Relaxed structures: I41md NbP(001) on I41md NbAs(001)

1 cell of NbP(001) on 1 of NbAs(001), with [100] along [010]; the film is strained by +3.6% and +3.6% in the plane and −3.0% along its normal. The learned potential PET-MAD placed the film on the substrate, for up to three pairs of terminations. DFT then relaxed up to 6 Å on each side of the interface, with the rest of the substrate held and the rest of the film rigid, and the same atoms of each slab alone.

The interface (4 As, 9 Nb and 5 P atoms), relaxed in r2SCAN+rVV10:
18
Lattice="3.4535 0 0 0 3.4535 0 0 0 38.4" pbc="T T F"
As 1.724 1.72 7.578
Nb 0 3.447 8.502
As 0.001 1.72 10.501
Nb 1.728 3.448 11.474
As 0.002 3.45 13.427
Nb 1.728 1.723 14.396
As 1.729 3.45 16.341
Nb 0.003 1.723 17.282
Nb 1.73 3.453 19.127
P 0.003 1.726 19.95
Nb 0.004 3.453 21.82
P 1.731 1.727 22.727
Nb 0.004 1.727 24.605
P 1.733 0.001 25.492
Nb 1.741 1.726 27.351
P 0.013 3.452 28.265
Nb 1.743 3.45 30.185
P 0.016 1.721 30.989

The strained slab of I41md NbP(001) alone (5 Nb and 5 P atoms), relaxed in r2SCAN+rVV10:
10
Lattice="3.4535 0 0 0 3.4535 0 0 0 25.6" pbc="T T F"
Nb 1.734 0.005 6.947
P 0.007 1.732 7.38
Nb 0.01 0.004 9.383
P 1.737 1.731 10.315
Nb 0.01 1.731 12.201
P 1.739 0.005 13.089
Nb 1.747 1.731 14.948
P 0.019 0.003 15.862
Nb 1.749 0.001 17.782
P 0.022 1.726 18.586
